Relaxed structures: amorphous Si84Sc16 oxynitride with 22% N

A learned potential made each cell by melting and quenching, and set its density. DFT then relaxed only the atoms.

A cell of the glass (N11O39Sc5Si24), relaxed in r2SCAN:
79
Lattice="10.1737 0 0 0 10.1737 0 0 0 10.1737" pbc="T T T"
O 8.903 8.385 0.032
Sc 2.727 5.715 0.288
O 9.39 1.542 0.418
Si 0.319 8.219 0.425
Si 5.634 6.911 0.481
N 3.866 0.176 0.678
Si 5.102 1.46 0.652
O 9.049 5.2 0.938
O 6.507 0.816 1.065
N 6.254 5.62 1.361
O 5.191 8.086 1.523
O 4.739 2.661 1.688
Sc 8.115 1.519 1.849
Si 7.723 5.147 1.881
Si 4.106 9.19 1.963
O 0.284 7.975 2.062
O 2.803 5.196 2.192
O 7.659 3.563 2.514
O 2.712 8.496 2.52
Sc 5.478 3.643 3.118
Si 1.335 8.05 3.295
O 4.739 9.892 3.266
O 8.866 0.557 3.373
O 0.876 3.704 3.435
O 8.067 5.847 3.409
O 2.806 1.434 3.567
Si 2.056 4.989 3.584
Si 1.871 2.563 4.226
Si 4.21 0.851 4.275
N 1.675 6.544 4.261
O 8.239 8.276 4.338
O 0.578 9.053 4.344
N 5.362 2.051 4.441
Si 9.191 9.603 4.46
Sc 8.64 4.079 4.555
N 2.909 3.911 4.688
Si 7.727 6.823 4.741
O 6.791 3.918 5.148
O 1.082 1.772 5.386
O 6.353 6.686 5.518
O 8.813 5.955 5.715
O 3.905 0.259 5.753
O 8.839 0.015 5.929
Si 5.986 2.677 5.882
Si 2.077 6.793 5.96
O 9.482 3.414 6.11
O 2.608 8.271 6.17
Si 3.185 4.04 6.371
O 3.255 5.727 6.542
Si 0.448 2.483 6.731
O 7.056 1.797 6.8
N 4.642 3.271 6.883
O 0.795 6.587 6.915
Si 3.701 9.27 6.858
Si 8.301 0.796 7.238
Si 9.418 6.321 7.207
O 4.981 8.404 7.219
N 1.815 3.419 7.302
Sc 5.603 6.604 7.403
O 8.517 7.596 7.651
N 9.817 1.452 7.895
O 3.117 9.931 8.205
O 9.306 5.281 8.445
O 7.72 9.923 8.363
O 5.941 4.867 8.488
Si 4.994 3.595 8.562
Si 7.917 8.422 8.939
Si 2.05 3.275 8.98
O 3.488 4.048 9.245
O 5.261 2.202 9.353
O 6.593 7.566 9.388
Si 0.267 1.036 9.514
N 1.864 1.738 9.549
Si 2.607 0.186 9.678
O 4.279 6.644 9.784
O 1.073 4.23 9.897
Si 10.089 5.42 9.879
N 0.937 6.749 10.019
N 1.033 9.656 9.982

A cell of the glass (N11O39Sc5Si24), relaxed in r2SCAN:
79
Lattice="10.1737 0 0 0 10.1737 0 0 0 10.1737" pbc="T T T"
Si 7.499 4.927 0.015
O 4.264 0.53 0.223
O 9.073 5.263 0.232
O 2.367 2.47 0.355
O 7.526 8.769 0.475
Sc 0.27 1.773 0.643
O 8.21 1.07 0.682
Si 2.269 4.132 0.73
N 0.213 7.616 0.76
Si 3.059 1.107 1.141
N 1.651 0.136 1.174
O 7.053 4.405 1.502
O 0.885 3.927 1.649
O 3.601 4.417 1.562
Si 1.201 8.687 1.668
Sc 8.545 8.363 2.084
O 2.454 7.807 2.276
Si 7.966 1.391 2.379
O 3.89 1.628 2.468
N 9.49 2.124 2.656
O 6.555 2.133 2.801
Sc 4.842 3.476 2.837
Si 7.616 5.206 2.825
N 7.327 6.876 2.791
O 0.234 9.037 3.021
O 7.597 10.088 3.033
Si 0.056 3.61 3.052
O 9.074 4.741 3.306
O 4.401 6.611 3.624
Si 3.362 7.869 3.596
O 4.252 9.185 3.554
Sc 5.488 0.472 3.702
O 6.346 4.965 3.907
Si 6.015 6.635 3.852
O 1.18 3.822 4.251
O 4.314 3.329 4.721
Sc 1.065 9.874 4.775
O 2.274 7.88 4.912
O 6.217 7.654 5.103
O 2.626 0.527 5.545
Si 1.509 4.377 5.783
N 5.42 0.405 5.86
N 0.589 5.832 6.006
Si 4.321 3.638 6.302
Si 1.36 7.385 6.264
O 8.194 6.627 6.391
Si 7.066 7.745 6.446
N 0.315 8.74 6.376
Si 3.868 0.732 6.552
O 9.719 1.081 6.589
N 3.018 4.758 6.633
O 7.762 9.359 6.582
O 1.033 3.133 6.702
O 5.829 4.123 6.823
Si 9.366 5.664 6.996
Si 6.569 0.501 7.059
O 7.317 1.937 7.14
O 3.971 2.267 7.123
N 8.776 4.018 7.063
Si 9.415 9.742 7.169
Si 9.867 2.604 7.395
Si 7.174 3.526 7.512
O 2.279 7.152 7.593
O 6.074 7.541 7.662
O 3.76 9.961 7.896
Si 2.776 5.689 8.169
O 9.779 6.453 8.37
N 6.339 0.103 8.72
O 4.289 5.834 8.739
O 9.042 9.845 8.738
O 9.986 2.312 8.955
Si 5.424 6.942 9.03
O 7.102 3.769 9.126
Si 4.736 9.777 9.183
N 1.743 5.25 9.606
O 4.74 8.235 9.714
Si 7.734 10.043 9.749
O 6.618 6.229 9.829
Si 0.177 6.248 9.915

A cell of the glass (N11O39Sc5Si24), relaxed in r2SCAN:
79
Lattice="10.1737 0 0 0 10.1737 0 0 0 10.1737" pbc="T T T"
O 9.017 1.157 0.206
Sc 6.882 1.317 0.164
N 8.077 8.991 0.207
O 6.865 4.815 0.293
Sc 0.11 2.76 0.426
Si 4.332 9.397 0.523
O 1.55 4.566 0.663
O 0.277 6.641 0.805
N 3.46 0.636 0.933
Si 3.05 3.947 0.989
O 6.155 2.591 1.498
Si 5.957 4.191 1.464
N 5.627 8.854 1.484
N 4.35 4.914 1.553
Si 0.537 5.366 1.948
Sc 8.991 7.86 2.001
O 10.062 3.764 2.282
N 2.668 2.898 2.365
Si 2.904 1.215 2.494
O 6.293 4.95 2.934
O 9.479 6.074 2.865
O 1.593 0.436 3.01
O 1.838 5.405 2.993
Si 5.931 8.347 3.094
Si 4.712 5.542 3.158
O 7.335 7.555 3.152
O 9.655 9.185 3.158
O 4.807 7.15 3.463
O 9.536 1.618 3.584
Si 2.384 4.031 3.74
Si 0.205 0.243 3.828
O 3.897 0.875 3.758
Si 9.804 3.192 3.838
Sc 7.894 5.723 4.292
N 6.111 9.701 4.26
N 3.907 4.555 4.373
O 8.586 3.904 4.533
Si 5.165 0.922 4.705
N 1.126 3.45 4.772
O 5.597 2.457 4.966
O 0.336 0.058 5.459
Si 5.1 3.963 5.517
O 6.093 5.241 5.618
O 8.557 6.554 5.944
Si 6.803 9.619 5.851
O 7.994 0.515 6.02
O 5.31 0.295 6.435
Si 0.793 3.527 6.494
Si 9.527 0.694 6.604
O 6.825 8.322 6.71
O 10.042 2.218 6.825
O 4.626 3.64 7.049
O 10.15 4.808 6.992
Si 9.001 5.874 7.303
O 2.147 3.663 7.385
Sc 5.937 6.703 7.387
N 4.167 8.149 7.538
O 7.621 5.149 7.942
Si 4.576 9.755 7.864
O 9.434 10.128 8.034
Si 3.52 4.061 8.164
O 3.421 0.679 8.286
O 3.912 5.668 8.462
O 9.442 6.91 8.488
O 1.781 6.975 8.666
Si 3.365 7.264 8.722
O 7.006 2.656 8.963
Si 7.67 4.106 9.228
O 6.23 7.178 9.292
N 5.509 9.838 9.369
Si 0.46 7.33 9.489
Si 2.942 1.505 9.626
O 9.213 3.998 9.632
Si 9.324 9.88 9.644
O 1.364 1.609 9.671
N 3.556 3.16 9.665
O 0.444 8.912 9.938
Si 6.525 8.523 10.08
O 3.49 8.091 10.163

A cell of the glass (N12O40Sc4Si26), relaxed in r2SCAN:
82
Lattice="10.3175 0 0 0 10.3175 0 0 0 10.3175" pbc="T T T"
Si 0.068 4.602 0.042
O 3.391 3.976 0.176
Si 3.812 8.214 0.298
Si 3.124 2.382 0.363
O 3.25 6.716 0.417
Sc 1.097 10.27 0.796
Si 6.18 1.858 0.921
O 1.302 5.127 0.971
N 1.566 1.976 1.101
N 9.388 3.639 1.129
Si 2.929 5.277 1.086
O 8.556 8.554 1.08
O 4.499 1.941 1.196
Si 8.831 6.887 1.208
O 9.478 0.79 1.418
O 7.557 5.877 1.4
O 4.473 8.775 1.648
N 6.587 0.323 1.666
N 6.504 3.295 1.687
Si 7.836 4.291 1.801
Si 10.275 2.345 1.897
Si 8.226 10.015 1.869
O 1.623 9.754 2.513
N 3.721 5.14 2.585
O 9.7 6.803 2.606
Si 5.268 9.825 2.616
Sc 4.806 3.333 2.94
O 4.049 0.531 3.128
O 7.965 4.442 3.397
O 8.469 9.84 3.45
N 10.037 2.583 3.644
Si 2.581 10.306 3.701
O 1.645 6.4 3.757
Si 3.055 5.678 4.04
N 5.892 9.135 4.005
Si 0.074 6.509 4.081
O 1.926 1.307 4.409
Si 9.008 3.813 4.416
O 5.554 2.825 4.629
Si 7.355 9.658 4.64
O 2.89 4.187 4.776
O 9.914 5.114 4.772
O 2.874 9.202 4.789
Si 0.544 1.879 5.016
O 3.817 6.573 5.232
O 10.205 7.606 5.271
O 7.038 0.74 5.441
O 8.061 3.157 5.589
Si 6.636 2.305 5.679
O 7.925 8.587 5.69
Sc 4.599 9.111 5.696
O 9.984 0.735 5.78
Si 2.218 4.024 6.233
N 0.775 3.065 6.271
Si 9.168 7.963 6.481
O 2.028 5.545 6.817
Si 3.247 6.621 6.81
O 4.06 0.499 7.043
O 5.721 8.183 7.012
O 2.844 8.138 7.217
N 5.975 2.461 7.323
O 8.864 6.602 7.345
Si 9.778 0.512 7.392
N 2.949 3.053 7.442
O 9.639 9.183 7.518
Si 4.274 1.998 7.722
O 8.569 1.508 7.937
Si 1.241 2.614 7.937
O 4.404 6.13 7.852
Sc 2.619 9.883 8.133
N 0.923 0.935 8.235
Si 5.523 7.259 8.284
Si 7.375 2.581 8.378
O 7.977 4.141 8.51
Si 8.265 5.801 8.657
O 6.827 6.511 8.91
O 0.626 3.69 9.066
O 3.605 1.557 9.281
O 4.921 8.239 9.452
O 6.78 1.926 9.747
N 9.416 6.036 10.002
O 2.577 9.221 10.108

A cell of the glass (N11O41Sc5Si25), relaxed in r2SCAN:
82
Lattice="10.303 0 0 0 10.303 0 0 0 10.303" pbc="T T T"
O 1.266 1.569 0.214
N 3.473 8.649 0.355
Si 5.982 3.856 0.802
O 7.316 7.792 0.915
O 5.292 0.103 0.977
N 7.639 4.406 0.957
O 2.612 6.537 1.001
O 9.868 6.704 0.993
Sc 2.893 4.529 1.301
O 5.074 4.996 1.603
O 5.764 2.507 1.738
Si 1.665 1.754 1.777
Si 8.747 7.641 1.76
Si 3.192 7.862 1.875
O 9.544 9.021 1.947
O 3.326 1.568 2.026
Si 4.927 1.177 2.135
Sc 9.536 4.819 2.142
N 1.213 3.308 2.252
Sc 6.114 6.424 2.544
O 0.938 0.59 2.638
O 4.533 7.551 2.649
O 1.902 8.461 2.637
O 8.236 6.643 2.901
Si 0.57 9.359 2.867
O 2.736 5.079 3.251
O 5.433 0.501 3.584
Si 1.524 4.145 3.768
O 0.076 4.924 3.853
O 0.026 9.011 4.326
O 6.252 8.312 4.437
O 6.628 5.613 4.734
Si 6.28 9.96 4.721
N 7.967 0.143 4.816
O 7.424 2.964 4.825
O 4.83 3.614 4.84
O 9.984 2.24 5.114
Si 8.449 1.767 5.343
N 2.061 3.365 5.285
Si 6.31 4.046 5.327
Si 9.097 9.174 5.354
Si 6.871 7.158 5.469
O 8.384 7.724 5.605
Si 3.601 3.758 5.96
O 1.593 0.82 6.133
Si 0.983 2.324 6.177
O 5.685 10.072 6.269
O 3.756 5.271 6.573
O 2.014 8.54 6.555
O 9.825 9.579 6.72
O 6.127 7.026 6.847
O 8.438 1.67 6.924
O 6.217 4.029 6.979
Si 1.141 9.798 6.973
O 4.057 2.734 7.212
Sc 2.252 6.691 7.165
O 1.056 5.198 7.262
N 0.704 2.674 7.927
Si 5.692 10.227 7.894
Sc 5.244 5.711 8.029
Si 5.416 2.898 8.138
N 6.358 1.453 8.358
Si 8.03 1.894 8.436
O 1.137 10.289 8.526
Si 0.832 4.313 8.588
O 7.953 3.466 8.732
O 3.747 6.801 8.729
O 4.229 10.302 8.65
Si 0.523 1.362 9.09
N 1.254 7.366 9.062
N 6.181 8.946 9.069
O 7.072 6.123 9.21
O 8.902 7.895 9.176
N 9.717 5.183 9.309
O 9.178 1.22 9.367
N 5.297 3.865 9.513
Si 7.327 7.771 9.531
Si 10.108 6.833 9.596
Si 8.108 4.769 9.654
O 1.928 4.358 9.792
Si 2.697 7.358 9.825
Si 4.744 9.545 10.026

A cell of the glass (N11O39Sc5Si24), relaxed in r2SCAN:
79
Lattice="10.1737 0 0 0 10.1737 0 0 0 10.1737" pbc="T T T"
Si 5.661 6.936 0.116
Si 1.954 4.63 0.218
Sc 9.886 2.712 0.43
O 5.466 0.198 0.633
O 1.642 3.128 0.632
O 6.235 2.748 0.692
Si 9.507 8.022 0.665
O 5.636 5.471 0.819
O 8.803 9.43 0.928
N 8.416 4.192 1.219
Si 1.794 9.568 1.176
O 2.608 5.675 1.341
N 0.947 8.044 1.316
O 8.656 6.841 1.356
O 5.358 7.904 1.429
Si 9.488 5.441 1.501
O 0.784 0.531 1.802
N 8.638 1.718 1.839
Si 4.868 9.434 1.794
Si 7.496 2.912 1.891
O 3.26 9.568 1.881
Si 9.356 0.265 2.089
Si 1.497 6.648 2.199
Sc 4.384 5.931 2.584
N 0.345 5.585 2.823
O 2.64 7.261 3.146
O 4.393 4.132 3.177
O 5.563 9.809 3.173
O 6.879 3.305 3.29
O 9.287 9.667 3.515
Si 5.48 3.469 4.133
O 5.07 1.935 4.402
Si 5.787 0.514 4.513
N 4.496 6.583 4.553
O 7.37 0.68 4.729
Si 2.937 7.159 4.781
Si 8.826 0.047 4.947
Sc 0.323 5.025 5.126
O 2.791 8.664 5.341
O 8.571 4.701 5.428
O 1.789 6.274 5.416
O 2.627 1.069 5.529
O 1.138 3.317 5.602
N 5.877 4.341 5.551
O 5.048 9.964 5.735
N 10.047 0.89 5.857
Si 5.293 5.954 5.874
Si 3.459 9.939 6.036
Si 1.323 1.845 6.14
O 8.655 9.054 6.158
Si 7.406 4.081 6.308
O 6.507 6.932 6.3
O 7.661 2.504 6.699
O 4.204 5.877 7.121
Si 9.664 9.972 7.107
O 9.838 6.004 7.387
Sc 7.93 6.866 7.52
O 0.698 9.074 7.522
N 3.294 9.805 7.716
O 1.675 1.825 7.816
O 7.284 4.852 7.777
Si 7.847 1.834 8.148
O 8.797 0.512 8.267
Si 2.04 8.841 8.389
Si 3.416 6.206 8.461
N 1.987 7.14 8.505
Si 2.768 0.961 8.715
O 6.367 1.411 8.651
Si 0.404 6.458 8.728
O 2.969 4.783 9.13
O 8.494 2.912 9.152
O 9.56 7.691 9.236
O 3.944 1.841 9.446
O 6.987 6.863 9.386
O 4.367 7.163 9.371
N 1.946 9.963 9.72
Sc 7.11 4.583 9.76
Si 5.465 1.559 9.969
N 0.381 5.358 10.112
